Relaxed structures: P-3m1 MgBr2(0001) on P-3m1 CaZn2P2(0001)

1 cell of MgBr2(0001) on 1 of CaZn2P2(0001), with [2-1-10] along [11-20]; the film is strained by +4.7% and +4.7% in the plane and −3.1% along its normal. The learned potential PET-MAD placed the film on the substrate, for up to three pairs of terminations. DFT then relaxed up to 6 Å on each side of the interface, with the rest of the substrate held and the rest of the film rigid, and the same atoms of each slab alone.

The strained slab of P-3m1 MgBr2(0001) alone (6 Br and 3 Mg atoms), relaxed in r2SCAN+rVV10:
9
Lattice="4.0037 0 0 -2.0019 3.4673 0 0 0 28.8" pbc="T T F"
Br 0.003 2.306 6.866
Mg -2 3.464 8.307
Br 2.004 1.149 9.74
Br 0.008 2.306 12.96
Mg -1.993 3.462 14.392
Br 2.01 1.151 15.825
Br 0.001 2.304 19.062
Mg 2 3.458 20.494
Br 2.003 1.149 21.934
